Relaxed structures: P63/mmc Cr2AlC(0001) on I-42m Cu2CdSnTe4(101)

12 cells of Cr2AlC(0001) on 2 of Cu2CdSnTe4(101), with [5-4-10] along [11-1]; the film is strained by +3.3% and +0.3% in the plane and −1.5% along its normal. The learned potential PET-MAD placed the film on the substrate, for up to three pairs of terminations. DFT then relaxed up to 6 Å on each side of the interface, with the rest of the substrate held and the rest of the film rigid, and the same atoms of each slab alone.

The interface (24 Al, 24 C, 8 Cd, 48 Cr, 16 Cu, 8 Sn and 32 Te atoms), relaxed in r2SCAN+rVV10:
160
Lattice="-3.1068 6.9127 0 -9.3205 -6.9127 0 0 0 46.08" pbc="T T F"
Te -7.953 1.602 6.662
Te -1.74 1.602 6.662
Te -10.712 -0.625 7.487
Te -4.498 -0.625 7.487
Sn -5.81 -3.057 7.728
Sn -2.703 3.855 7.728
Cu -9.253 -5.799 8.484
Cu -6.146 1.114 8.484
Te -7.888 -3.772 9.392
Te -4.781 3.14 9.392
Cd -9.384 -1.401 9.892
Cd -3.17 -1.401 9.892
Te -7.711 0.783 10.531
Te -1.497 0.783 10.531
Cu -6.203 -4.242 11.305
Cu -3.097 2.671 11.305
Te -10.886 -2.328 12.129
Te -4.673 -2.328 12.129
Sn -6.214 -0.069 12.717
Sn -3.107 6.844 12.717
Te -7.78 -4.722 13.305
Te -4.673 2.19 13.305
Cu -9.32 -2.827 14.105
Cu -6.214 4.086 14.105
Te -7.755 -0.943 14.882
Te -1.541 -0.943 14.882
Cd -9.321 1.327 15.493
Cd -3.107 1.327 15.493
Te -10.861 -3.315 16.103
Te -4.648 -3.315 16.103
Cu -6.214 -1.431 16.88
Cu -3.107 5.482 16.88
Te -10.886 0.465 17.68
Te -4.673 0.465 17.68
Sn -9.32 -4.189 18.268
Sn -6.214 2.724 18.268
Te -7.78 -1.93 18.856
Te -4.673 4.983 18.856
Cu -9.32 -0.034 19.656
Cu -3.107 -0.034 19.656
Te -7.755 1.85 20.433
Te -1.541 1.85 20.433
Cd -6.214 -2.793 21.043
Cd -3.107 4.12 21.043
Te -10.861 -0.522 21.654
Te -4.648 -0.522 21.654
Cu -9.321 -5.551 22.431
Cu -6.214 1.362 22.431
Te -4.92 3.46 23.138
Te -7.841 -3.592 23.2
Sn -9.669 -1.529 24.118
Sn -3.607 -1.401 24.113
Te -1.739 0.82 24.168
Te -7.767 0.59 24.34
Cu -3.403 2.566 24.898
Cu -6.392 -4.56 25.015
Cd -6.96 -0.887 26.688
Cd -1.684 -0.193 26.728
Te -8.543 -5.012 26.835
Cu -9.662 -1.66 26.848
Te -2.83 4.272 26.841
Te -4.854 -3.296 26.861
Cu -9.148 0.755 26.908
Te -4.551 1.137 26.851
Cr -3.445 -0.134 28.921
Cr -0.982 1.561 28.95
Cr -3.694 2.68 28.898
Cr -8.106 -3.657 28.989
Cr -10.707 -2.476 29.012
Cr -5.733 -1.963 28.977
Cr -8.411 -0.755 28.961
Cr -10.888 0.448 28.958
Cr -5.98 0.962 28.967
Cr -8.585 2.177 29.006
Cr -6.348 3.842 28.963
Cr -3.89 5.518 28.955
C -7.402 -2.097 29.942
C -2.476 -1.525 29.886
C -0.122 0.2 29.946
C -7.652 0.774 29.941
C -2.706 1.351 29.902
C -7.128 -4.971 30.01
C -9.713 -3.823 30.002
C -9.994 -0.944 30.004
C -5.068 -0.377 29.965
C -5.33 2.508 29.95
C -2.993 4.206 30.036
C -4.792 -3.248 30.072
Cr -9.026 -2.28 31.045
Cr -4.085 -1.686 31.02
Cr -11.625 -1.135 31.034
Cr -6.717 -0.573 31.013
Cr -1.776 -0.003 30.979
Cr -9.277 0.583 31.045
Cr -4.352 1.164 31.026
Cr -6.946 2.289 31.048
Cr -2.048 2.843 31.022
Cr -4.644 4.034 30.998
Cr -8.768 -5.176 31.064
Cr -6.458 -3.427 31.052
Al -8.093 -3.654 33.111
Al -10.685 -2.514 33.099
Al -5.756 -1.916 33.099
Al -8.339 -0.777 33.101
Al -3.413 -0.191 33.093
Al -10.931 0.368 33.107
Al -6.009 0.938 33.096
Al -1.108 1.508 33.097
Al -8.607 2.104 33.105
Al -3.696 2.681 33.091
Al -6.272 3.838 33.096
Al -3.959 5.561 33.09
Cr -8.77 -5.177 35.157
Cr -6.44 -3.448 35.157
Cr -9.029 -2.296 35.157
Cr -4.11 -1.72 35.157
Cr -11.618 -1.144 35.157
Cr -6.699 -0.568 35.157
Cr -1.78 0.008 35.157
Cr -9.288 0.584 35.157
Cr -4.369 1.16 35.157
Cr -6.958 2.312 35.157
Cr -2.039 2.888 35.157
Cr -4.628 4.04 35.157
C -7.128 -4.981 36.22
C -9.717 -3.828 36.22
C -4.798 -3.252 36.22
C -7.387 -2.1 36.22
C -2.467 -1.524 36.22
C -9.976 -0.948 36.22
C -5.056 -0.372 36.22
C -0.137 0.204 36.22
C -7.645 0.78 36.22
C -2.726 1.356 36.22
C -5.315 2.508 36.22
C -2.985 4.236 36.22
Cr -8.076 -3.631 37.257
Cr -10.665 -2.479 37.257
Cr -5.746 -1.903 37.257
Cr -8.335 -0.751 37.257
Cr -3.416 -0.175 37.257
Cr -10.924 0.401 37.257
Cr -6.005 0.977 37.257
Cr -1.086 1.553 37.257
Cr -8.594 2.129 37.257
Cr -3.675 2.705 37.257
Cr -6.264 3.858 37.257
Cr -3.934 5.586 37.257
Al -8.773 -5.175 39.407
Al -6.443 -3.446 39.407
Al -9.032 -2.294 39.407
Al -4.113 -1.718 39.407
Al -11.621 -1.142 39.407
Al -6.702 -0.566 39.407
Al -1.782 0.01 39.407
Al -9.291 0.586 39.407
Al -4.372 1.162 39.407
Al -6.96 2.314 39.407
Al -2.041 2.89 39.407
Al -4.63 4.042 39.407

The strained slab of P63/mmc Cr2AlC(0001) alone (24 Al, 24 C and 48 Cr atoms), relaxed in r2SCAN+rVV10:
96
Lattice="-3.1068 6.9127 0 -9.3205 -6.9127 0 0 0 24" pbc="T T F"
Cr -8.099 -3.644 6.789
Cr -10.688 -2.492 6.789
Cr -5.769 -1.916 6.789
Cr -8.358 -0.764 6.789
Cr -3.439 -0.188 6.789
Cr -10.947 0.388 6.789
Cr -6.028 0.964 6.789
Cr -1.109 1.54 6.789
Cr -8.617 2.116 6.789
Cr -3.698 2.692 6.789
Cr -6.287 3.845 6.789
Cr -3.957 5.573 6.789
C -7.15 -4.993 7.771
C -9.739 -3.841 7.771
C -4.82 -3.264 7.771
C -7.409 -2.112 7.771
C -2.49 -1.536 7.771
C -9.998 -0.96 7.771
C -5.079 -0.384 7.771
C -0.16 0.192 7.771
C -7.668 0.768 7.771
C -2.749 1.344 7.771
C -5.338 2.496 7.771
C -3.008 4.224 7.771
Cr -8.784 -5.186 8.845
Cr -6.454 -3.457 8.845
Cr -9.043 -2.305 8.845
Cr -4.124 -1.729 8.845
Cr -11.633 -1.153 8.845
Cr -6.713 -0.577 8.845
Cr -1.794 -0.001 8.845
Cr -9.302 0.575 8.845
Cr -4.383 1.151 8.845
Cr -6.972 2.303 8.845
Cr -2.053 2.879 8.845
Cr -4.642 4.031 8.845
Al -8.106 -3.668 10.918
Al -10.695 -2.516 10.918
Al -5.776 -1.94 10.918
Al -8.365 -0.788 10.918
Al -3.446 -0.212 10.918
Al -10.954 0.364 10.918
Al -6.035 0.94 10.918
Al -1.115 1.516 10.918
Al -8.624 2.092 10.918
Al -3.704 2.668 10.918
Al -6.294 3.821 10.918
Al -3.963 5.549 10.918
Cr -8.789 -5.192 12.98
Cr -6.459 -3.464 12.98
Cr -9.048 -2.312 12.98
Cr -4.129 -1.735 12.98
Cr -11.637 -1.159 12.98
Cr -6.718 -0.583 12.98
Cr -1.799 -0.007 12.98
Cr -9.307 0.569 12.98
Cr -4.388 1.145 12.98
Cr -6.977 2.297 12.98
Cr -2.058 2.873 12.98
Cr -4.647 4.025 12.98
C -7.147 -4.996 14.043
C -9.736 -3.844 14.043
C -4.816 -3.268 14.043
C -7.405 -2.115 14.043
C -2.486 -1.539 14.043
C -9.995 -0.963 14.043
C -5.075 -0.387 14.043
C -0.156 0.189 14.043
C -7.664 0.765 14.043
C -2.745 1.341 14.043
C -5.334 2.493 14.043
C -3.004 4.221 14.043
Cr -8.095 -3.646 15.079
Cr -10.684 -2.494 15.079
Cr -5.765 -1.918 15.079
Cr -8.354 -0.766 15.079
Cr -3.435 -0.19 15.079
Cr -10.943 0.386 15.079
Cr -6.024 0.962 15.079
Cr -1.105 1.538 15.079
Cr -8.613 2.114 15.079
Cr -3.694 2.69 15.079
Cr -6.283 3.842 15.079
Cr -3.953 5.571 15.079
Al -8.792 -5.19 17.229
Al -6.462 -3.462 17.229
Al -9.051 -2.31 17.229
Al -4.132 -1.734 17.229
Al -11.64 -1.157 17.229
Al -6.721 -0.581 17.229
Al -1.802 -0.005 17.229
Al -9.31 0.571 17.229
Al -4.391 1.147 17.229
Al -6.979 2.299 17.229
Al -2.06 2.875 17.229
Al -4.649 4.027 17.229

The interface (24 Al, 24 C, 8 Cd, 48 Cr, 16 Cu, 8 Sn and 32 Te atoms), relaxed in r2SCAN+rVV10:
160
Lattice="-3.1068 6.9127 0 -9.3205 -6.9127 0 0 0 48" pbc="T T F"
Te -10.377 0.391 7.411
Te -4.164 0.391 7.411
Cu -5.933 -1.012 8.277
Cu -2.826 5.901 8.277
Cd -8.716 -4.82 8.971
Cd -5.61 2.093 8.971
Te -7.907 -2.07 9.279
Te -4.8 4.843 9.279
Cu -9.545 -0.042 9.806
Cu -3.331 -0.042 9.806
Te -7.81 1.739 10.712
Te -1.597 1.739 10.712
Sn -6.188 -2.861 11.332
Sn -3.082 4.052 11.332
Te -10.894 -0.603 11.933
Te -4.681 -0.603 11.933
Cu -9.32 -5.62 12.715
Cu -6.214 1.293 12.715
Te -7.755 -3.736 13.492
Te -4.648 3.177 13.492
Cd -9.32 -1.465 14.103
Cd -3.107 -1.465 14.103
Te -7.755 0.805 14.713
Te -1.541 0.805 14.713
Cu -6.214 -4.223 15.49
Cu -3.107 2.689 15.49
Te -10.886 -2.328 16.29
Te -4.673 -2.328 16.29
Sn -6.214 -0.069 16.878
Sn -3.107 6.844 16.878
Te -7.78 -4.722 17.466
Te -4.673 2.19 17.466
Cu -9.32 -2.827 18.266
Cu -6.214 4.086 18.266
Te -7.755 -0.943 19.043
Te -1.541 -0.943 19.043
Cd -9.321 1.327 19.653
Cd -3.107 1.327 19.653
Te -10.861 -3.315 20.264
Te -4.648 -3.315 20.264
Cu -6.214 -1.431 21.041
Cu -3.107 5.482 21.041
Te -10.886 0.465 21.84
Te -4.673 0.465 21.84
Sn -9.32 -4.189 22.429
Sn -6.214 2.724 22.429
Te -7.78 -1.93 23.017
Te -4.673 4.983 23.017
Cu -9.156 0.089 23.697
Cu -2.97 0.065 23.688
Te -7.799 2.017 24.648
Te -1.589 1.964 24.632
Te -10.918 -0.634 25.427
Cd -3.457 4.032 25.437
Cd -6.6 -2.791 25.473
Te -4.669 -0.689 25.476
Cu -6.041 1.255 26.337
Cu -9.168 -5.599 26.401
Te -8.133 -3.724 27.763
Te -4.381 2.501 27.928
Sn -10.521 -1.436 28.01
Te -1.115 -0.371 27.964
Sn -4.135 -1.369 28.053
Te -7.995 0.456 28.058
Cr -9.462 -5.729 30.046
Cr -9.625 -2.805 30.032
Cr -2.969 5.335 30.038
Cr -7.107 -3.936 30.139
Cr -2.446 -0.48 30.14
Cr -9.836 0.1 30.093
Cr -4.989 0.701 30.137
Cr -2.778 2.385 30.095
Cr -4.764 -2.203 30.234
Cr -7.337 -0.989 30.167
Cr -7.615 1.776 30.202
Cr -5.271 3.527 30.155
C -1.997 3.935 31.01
C -8.736 -4.181 31.087
C -6.426 -2.401 31.131
C -8.982 -1.261 31.116
C -11.569 -0.111 31.064
C -1.754 1.067 31.095
C -4.598 5.085 31.128
C -4.083 -0.667 31.195
C -6.649 0.481 31.2
C -9.248 1.634 31.165
C -4.328 2.223 31.197
C -6.911 3.342 31.151
Cr -10.37 -4.314 32.114
Cr -10.63 -1.463 32.132
Cr -7.797 -5.52 32.154
Cr -5.467 -3.741 32.216
Cr -8.068 -2.624 32.169
Cr -3.112 -2.023 32.228
Cr -5.716 -0.862 32.236
Cr -0.781 -0.282 32.174
Cr -8.311 0.274 32.248
Cr -3.359 0.869 32.2
Cr -5.963 2.02 32.228
Cr -3.592 3.776 32.161
Al -9.443 -5.675 34.239
Al -9.703 -2.813 34.236
Al -9.978 0.053 34.249
Al -2.682 2.396 34.248
Al -2.951 5.265 34.245
Al -7.118 -3.978 34.251
Al -4.768 -2.239 34.271
Al -7.373 -1.107 34.264
Al -2.429 -0.496 34.259
Al -5.024 0.65 34.268
Al -7.619 1.801 34.27
Al -5.264 3.536 34.264
Cr -7.784 -5.48 36.314
Cr -10.373 -4.328 36.314
Cr -5.453 -3.752 36.314
Cr -8.042 -2.599 36.314
Cr -3.123 -2.023 36.314
Cr -10.631 -1.447 36.314
Cr -5.712 -0.871 36.314
Cr -0.793 -0.295 36.314
Cr -8.301 0.281 36.314
Cr -3.382 0.857 36.314
Cr -5.971 2.009 36.314
Cr -3.641 3.737 36.314
C -8.73 -4.132 37.377
C -6.4 -2.403 37.377
C -8.989 -1.251 37.377
C -4.07 -0.675 37.377
C -11.578 -0.099 37.377
C -6.659 0.477 37.377
C -1.74 1.053 37.377
C -9.248 1.629 37.377
C -4.329 2.205 37.377
C -6.918 3.357 37.377
C -1.999 3.933 37.377
C -4.588 5.085 37.377
Cr -9.42 -5.663 38.414
Cr -7.09 -3.934 38.414
Cr -9.679 -2.782 38.414
Cr -4.76 -2.206 38.414
Cr -7.349 -1.054 38.414
Cr -2.429 -0.478 38.414
Cr -9.938 0.098 38.414
Cr -5.019 0.674 38.414
Cr -7.608 1.826 38.414
Cr -2.688 2.402 38.414
Cr -5.277 3.554 38.414
Cr -2.947 5.283 38.414
Al -7.786 -5.478 40.563
Al -10.375 -4.326 40.563
Al -5.456 -3.75 40.563
Al -8.045 -2.598 40.563
Al -3.126 -2.021 40.563
Al -10.634 -1.445 40.563
Al -5.715 -0.869 40.563
Al -0.796 -0.293 40.563
Al -8.304 0.283 40.563
Al -3.385 0.859 40.563
Al -5.974 2.011 40.563
Al -3.644 3.739 40.563

The interface (24 Al, 24 C, 8 Cd, 48 Cr, 16 Cu, 8 Sn and 32 Te atoms), relaxed in r2SCAN+rVV10:
160
Lattice="-3.1068 6.9127 0 -9.3205 -6.9127 0 0 0 46.08" pbc="T T F"
Te -7.953 1.602 6.525
Te -1.74 1.602 6.525
Te -10.712 -0.625 7.35
Te -4.498 -0.625 7.35
Sn -5.81 -3.057 7.591
Sn -2.703 3.855 7.591
Cu -9.253 -5.799 8.347
Cu -6.146 1.114 8.347
Te -7.888 -3.772 9.254
Te -4.781 3.14 9.254
Cd -9.384 -1.401 9.755
Cd -3.17 -1.401 9.755
Te -7.711 0.783 10.394
Te -1.497 0.783 10.394
Cu -6.203 -4.242 11.168
Cu -3.097 2.671 11.168
Te -10.886 -2.328 11.992
Te -4.673 -2.328 11.992
Sn -6.214 -0.069 12.58
Sn -3.107 6.844 12.58
Te -7.78 -4.722 13.168
Te -4.673 2.19 13.168
Cu -9.32 -2.827 13.968
Cu -6.214 4.086 13.968
Te -7.755 -0.943 14.745
Te -1.541 -0.943 14.745
Cd -9.321 1.327 15.356
Cd -3.107 1.327 15.356
Te -10.861 -3.315 15.966
Te -4.648 -3.315 15.966
Cu -6.214 -1.431 16.743
Cu -3.107 5.482 16.743
Te -10.886 0.465 17.543
Te -4.673 0.465 17.543
Sn -9.32 -4.189 18.131
Sn -6.214 2.724 18.131
Te -7.78 -1.93 18.719
Te -4.673 4.983 18.719
Cu -9.32 -0.034 19.519
Cu -3.107 -0.034 19.519
Te -7.755 1.85 20.296
Te -1.541 1.85 20.296
Cd -6.214 -2.793 20.906
Cd -3.107 4.12 20.906
Te -10.861 -0.522 21.517
Te -4.648 -0.522 21.517
Cu -9.321 -5.551 22.294
Cu -6.214 1.362 22.294
Te -7.899 -3.525 23.056
Te -4.565 3.235 23.146
Sn -3.036 -1.388 23.586
Sn -9.677 -1.402 23.923
Te -7.864 0.825 24.191
Te -1.398 0.753 24.398
Cu -6.201 -4.065 24.883
Cu -2.938 2.668 25.15
Te -4.784 -2.058 25.636
Cd -6.802 -0.137 26.596
Te -10.838 -2.651 26.791
Te -4.894 2.272 26.773
Te -7.405 -5.233 26.911
Cd -1.089 -0.616 26.874
Cu -8.138 -2.783 27.378
Cu -6.152 4.439 27.416
Al -6.383 -2.689 29.184
Al -4.033 -1.132 29.236
Al -8.697 -4.522 29.272
Al -8.95 -1.57 29.285
Al -11.587 -0.437 29.323
Al -6.645 0.157 29.255
Al -1.652 0.664 29.251
Al -9.208 1.292 29.263
Al -4.307 1.823 29.284
Al -6.93 3.038 29.277
Al -1.988 3.573 29.301
Al -4.617 4.74 29.303
Cr -5.699 -1.244 31.245
Cr -3.35 0.466 31.223
Cr -3.626 3.364 31.241
Cr -8.025 -2.972 31.275
Cr -10.613 -1.813 31.263
Cr -8.287 -0.083 31.255
Cr -10.877 1.07 31.279
Cr -5.956 1.652 31.257
Cr -1.024 2.214 31.251
Cr -8.563 2.806 31.251
Cr -6.218 4.518 31.342
Cr -3.889 6.245 31.305
C -9.403 -6.043 32.33
C -7.079 -4.314 32.325
C -9.662 -3.159 32.315
C -4.755 -2.582 32.331
C -7.336 -1.429 32.311
C -2.418 -0.862 32.345
C -9.924 -0.275 32.317
C -5.003 0.297 32.291
C -7.598 1.456 32.305
C -2.672 2.018 32.291
C -5.26 3.167 32.331
C -2.932 4.897 32.319
Cr -4.304 1.822 33.35
Cr -8.719 -4.505 33.371
Cr -6.386 -2.774 33.363
Cr -8.974 -1.621 33.365
Cr -4.064 -1.033 33.371
Cr -11.557 -0.477 33.377
Cr -6.643 0.106 33.353
Cr -1.731 0.684 33.361
Cr -9.227 1.26 33.369
Cr -6.911 2.97 33.378
Cr -1.982 3.553 33.357
Cr -4.559 4.698 33.388
Al -8.029 -2.987 35.431
Al -10.618 -1.834 35.431
Al -5.699 -1.258 35.431
Al -8.288 -0.106 35.431
Al -3.369 0.47 35.431
Al -10.877 1.046 35.431
Al -5.958 1.622 35.431
Al -1.039 2.198 35.431
Al -8.547 2.774 35.431
Al -3.628 3.35 35.431
Al -6.217 4.502 35.431
Al -3.887 6.23 35.431
Cr -8.716 -4.508 37.512
Cr -6.386 -2.78 37.512
Cr -8.975 -1.628 37.512
Cr -4.056 -1.052 37.512
Cr -11.564 -0.476 37.512
Cr -6.644 0.1 37.512
Cr -1.725 0.676 37.512
Cr -9.233 1.252 37.512
Cr -4.314 1.828 37.512
Cr -6.903 2.98 37.512
Cr -1.984 3.556 37.512
Cr -4.573 4.708 37.512
C -9.408 -6.041 38.59
C -7.078 -4.313 38.59
C -9.667 -3.161 38.59
C -4.748 -2.585 38.59
C -7.337 -1.433 38.59
C -2.417 -0.857 38.59
C -9.925 -0.281 38.59
C -5.006 0.295 38.59
C -7.595 1.448 38.59
C -2.676 2.024 38.59
C -5.265 3.176 38.59
C -2.935 4.904 38.59
Cr -8.024 -2.963 39.563
Cr -10.613 -1.811 39.563
Cr -5.694 -1.235 39.563
Cr -8.283 -0.083 39.563
Cr -3.364 0.493 39.563
Cr -10.872 1.069 39.563
Cr -5.953 1.645 39.563
Cr -1.034 2.221 39.563
Cr -8.542 2.797 39.563
Cr -3.623 3.373 39.563
Cr -6.212 4.526 39.563
Cr -3.882 6.254 39.563

The strained slab of P63/mmc Cr2AlC(0001) alone (24 Al, 24 C and 48 Cr atoms), relaxed in r2SCAN+rVV10:
96
Lattice="-3.1068 6.9127 0 -9.3205 -6.9127 0 0 0 24" pbc="T T F"
Al -8.683 -4.437 6.881
Al -6.344 -2.713 6.881
Al -8.933 -1.561 6.881
Al -4.023 -0.981 6.881
Al -11.522 -0.409 6.881
Al -6.612 0.172 6.881
Al -1.683 0.743 6.881
Al -9.201 1.324 6.881
Al -4.272 1.896 6.881
Al -6.861 3.048 6.881
Al -1.952 3.628 6.881
Al -4.541 4.78 6.881
Cr -10.329 -4.639 8.932
Cr -7.998 -2.911 8.932
Cr -10.587 -1.759 8.932
Cr -5.669 -1.183 8.932
Cr -8.258 -0.03 8.932
Cr -3.338 0.545 8.932
Cr -10.847 1.122 8.932
Cr -5.926 1.697 8.932
Cr -8.515 2.849 8.932
Cr -3.598 3.426 8.932
Cr -6.187 4.578 8.932
Cr -3.855 6.305 8.932
C -9.378 -5.986 9.981
C -7.048 -4.258 9.981
C -9.637 -3.106 9.981
C -4.718 -2.53 9.981
C -7.307 -1.378 9.981
C -2.388 -0.802 9.981
C -9.896 -0.226 9.981
C -4.977 0.35 9.981
C -7.566 1.502 9.981
C -2.647 2.079 9.981
C -5.236 3.231 9.981
C -2.906 4.959 9.981
Cr -8.686 -4.451 11.032
Cr -6.355 -2.723 11.032
Cr -8.944 -1.571 11.032
Cr -4.026 -0.995 11.032
Cr -11.533 -0.419 11.032
Cr -6.615 0.157 11.032
Cr -1.695 0.733 11.032
Cr -9.204 1.309 11.032
Cr -4.284 1.885 11.032
Cr -6.873 3.037 11.032
Cr -1.954 3.614 11.032
Cr -4.543 4.766 11.032
Al -8.002 -2.932 13.094
Al -10.591 -1.78 13.094
Al -5.672 -1.204 13.094
Al -8.261 -0.052 13.094
Al -3.342 0.524 13.094
Al -10.85 1.1 13.094
Al -5.931 1.676 13.094
Al -1.012 2.252 13.094
Al -8.52 2.828 13.094
Al -3.601 3.404 13.094
Al -6.19 4.556 13.094
Al -3.86 6.285 13.094
Cr -8.689 -4.454 15.175
Cr -6.359 -2.726 15.175
Cr -8.948 -1.574 15.175
Cr -4.029 -0.998 15.175
Cr -11.537 -0.422 15.175
Cr -6.618 0.154 15.175
Cr -1.699 0.73 15.175
Cr -9.207 1.306 15.175
Cr -4.288 1.882 15.175
Cr -6.877 3.034 15.175
Cr -1.958 3.61 15.175
Cr -4.547 4.763 15.175
C -9.381 -5.987 16.253
C -7.051 -4.259 16.253
C -9.64 -3.107 16.253
C -4.721 -2.531 16.253
C -7.31 -1.378 16.253
C -2.391 -0.802 16.253
C -9.899 -0.226 16.253
C -4.98 0.35 16.253
C -7.569 1.502 16.253
C -2.65 2.078 16.253
C -5.239 3.23 16.253
C -2.909 4.958 16.253
Cr -10.328 -4.637 17.226
Cr -7.998 -2.909 17.226
Cr -10.587 -1.757 17.226
Cr -5.668 -1.181 17.226
Cr -8.257 -0.029 17.226
Cr -3.337 0.547 17.226
Cr -10.845 1.123 17.226
Cr -5.926 1.699 17.226
Cr -8.515 2.852 17.226
Cr -3.596 3.428 17.226
Cr -6.185 4.58 17.226
Cr -3.855 6.308 17.226
